Relaxed surfaces of PLi6ZnMg (P3m1)

Miller indices refer to the conventional cell with roughly a = 4.4 Å, c = 8.2 Å. A slab's termination, or an adsorbate's site, needn't be the most stable one. Unless it was free, the lattice is the bulk crystal's, which may come from another functional.

A (0001) slab (12 Li, 2 Mg, 2 P and 2 Zn atoms), relaxed in r2SCAN with the first 8 atoms held:
18
Lattice="4.4124 0 0 -2.2062 3.8213 0 0 0 30.1503" pbc="T T F"
Li 0 2.548 12.104
Li 2.206 1.274 12.958
P 0 0 13.787
Li 0 2.548 14.725
Li 2.206 1.274 15.425
Li 0 0 16.445
Zn 0 2.548 17.537
Mg 2.206 1.274 18.209
Li 2.206 1.274 7.158
Li 0 0 8.441
Zn 0 2.548 9.058
Mg 2.206 1.274 9.961
Li 0 0 11.25
Li 0 0 19.479
Li 0 2.548 20.531
Li 2.206 1.274 21.733
P 0 0 21.943
Li 0 2.548 23.011

A (0001) slab (24 Li, 4 Mg, 4 P and 4 Zn atoms), relaxed in r2SCAN with the first 18 atoms held:
36
Lattice="4.4124 0 0 0 7.6425 0 0 0 30.8503" pbc="T T F"
Li 0 2.548 12.104
Li 2.206 6.369 12.104
Li 2.206 1.274 12.958
Li 0 5.095 12.958
P 0 0 13.787
P 2.206 3.821 13.787
Li 0 2.548 14.725
Li 2.206 6.369 14.725
Li 2.206 1.274 15.425
Li 0 5.095 15.425
Li 0 0 16.445
Li 2.206 3.821 16.445
Zn 0 2.548 17.537
Zn 2.206 6.369 17.537
Mg 2.206 1.274 18.209
Mg 0 5.095 18.209
Li 0 0 19.449
Li 2.206 3.821 19.449
Li 2.206 1.242 7.181
Li 2.206 4.11 8.076
Li 0 7.322 8.303
Zn 0 2.407 8.649
Zn 2.206 6.414 9.519
Mg 0 4.879 9.801
Mg 2.206 1.432 9.876
Li 0 7.563 11.144
Li 2.206 3.902 11.245
Li 0 2.46 20.334
Li 2.206 6.485 20.324
Li 0 5.094 21.087
Li 2.206 1.301 21.598
P 0 7.526 21.998
P 2.206 3.901 22.239
Li 2.206 6.513 22.817
Li 0 2.26 22.992
Li 0 4.986 23.375

A (01-11) slab (18 Li, 3 Mg, 3 P and 3 Zn atoms), relaxed in r2SCAN with the first 11 atoms held:
27
Lattice="4.4124 0 0 -2.2062 9.1058 0 0 0 24.4878" pbc="T T F"
Li 0 2.553 10.391
Li 0 8.11 10.629
Li 2.206 4.014 11.119
Li 0 0.314 11.426
Zn 0 5.539 11.817
P 2.206 1.601 12.234
Mg 2.206 6.684 12.691
Li 0 2.987 12.997
Li 0 8.344 13.327
Li 2.206 4.157 13.859
Li 0 0.608 14.097
Li 2.206 6.51 7.357
Li 0 2.162 7.71
Li 0 8.372 7.998
Zn 2.206 3.845 8.441
Mg 0 5.148 8.989
P 2.206 9.071 8.951
Li 2.206 1.357 9.554
Li 2.206 6.725 9.942
Li 0 5.622 14.43
Li 2.206 1.869 14.887
P 0 3.25 15.49
Zn 2.206 6.951 15.487
Mg 0 8.267 16.249
Li 2.206 3.961 16.424
Li 0 1.199 16.839
Li 0 5.479 16.901

A (10-11) slab (18 Li, 3 Mg, 3 P and 3 Zn atoms), relaxed in r2SCAN with the first 9 atoms held:
27
Lattice="4.4124 0 0 2.2062 9.1058 0 0 0 24.3109" pbc="T T F"
Li 2.206 4.074 10.629
Li 4.412 1.93 11.04
Zn 4.412 8.765 11.394
Li 2.206 6.314 11.664
P 4.412 4.292 12.133
Li 2.206 2.23 12.582
Mg 2.206 8.841 12.832
Li 4.412 6.705 13.248
Li 2.206 4.609 13.682
Li 2.206 1.06 6.336
Li 2.206 3.798 7.531
Zn 4.412 1.829 7.765
Li 4.412 6.846 7.906
P 2.206 5.827 8.942
Mg 2.206 1.229 9.188
Li 4.412 4.199 9.163
Li 2.206 8.248 9.51
Li 4.412 6.305 10.38
Li 4.412 2.399 14.103
Li 2.206 0.312 14.591
Li 4.412 4.744 14.832
Zn 2.206 7.135 14.947
P 2.206 2.719 15.512
Li 4.412 0.406 16.2
Mg 4.412 7.034 16.502
Li 2.206 4.989 16.608
Li 4.412 3.15 16.826

A (10-10) slab (36 Li, 6 Mg, 6 P and 6 Zn atoms), relaxed in r2SCAN with the first 24 atoms held:
54
Lattice="8.2651 0 0 0 8.8249 0 0 0 25.7838" pbc="T T F"
Li 1.635 2.206 10.981
Mg 4.419 2.206 10.981
Li 7.433 2.206 10.981
Li 1.635 6.619 10.981
Mg 4.419 6.619 10.981
Li 7.433 6.619 10.981
Li 2.655 0 12.255
Li 5.66 0 12.255
P 8.262 0 12.255
Li 2.655 4.412 12.255
Li 5.66 4.412 12.255
P 8.262 4.412 12.255
Li 0.935 2.206 13.529
Zn 3.747 2.206 13.529
Li 6.579 2.206 13.529
Li 0.935 6.619 13.529
Zn 3.747 6.619 13.529
Li 6.579 6.619 13.529
Li 1.635 0 14.803
Mg 4.419 0 14.803
Li 7.433 0 14.803
Li 1.635 4.412 14.803
Mg 4.419 4.412 14.803
Li 7.433 4.412 14.803
Mg 4.344 8.819 7.123
Li 8.198 8.822 7.34
Li 0.018 4.409 7.415
Li 5.783 2.373 8.346
Li 5.786 6.446 8.34
Li 2.508 2.236 8.357
Li 2.505 6.584 8.35
P 0.016 2.231 8.68
P 0.016 6.591 8.674
Zn 3.977 4.414 9.579
Li 6.729 8.821 9.626
Li 1.054 8.822 9.701
Zn 3.838 8.823 9.671
Li 1.128 4.414 9.772
Li 6.889 4.414 9.814
P 0.049 2.202 15.874
Li 2.809 2.209 16.02
Li 2.65 6.623 15.977
Li 5.545 6.619 16.014
P 8.191 6.613 16.043
Li 5.781 2.202 16.372
Li 1.212 0.625 17.391
Li 1.192 3.81 17.374
Zn 3.821 4.471 17.376
Li 6.665 4.83 17.439
Li 6.686 8.415 17.427
Zn 3.844 8.802 17.383
Li 1.381 6.617 18.124
Mg 4.325 6.622 18.813
Li 3.973 2.241 18.893
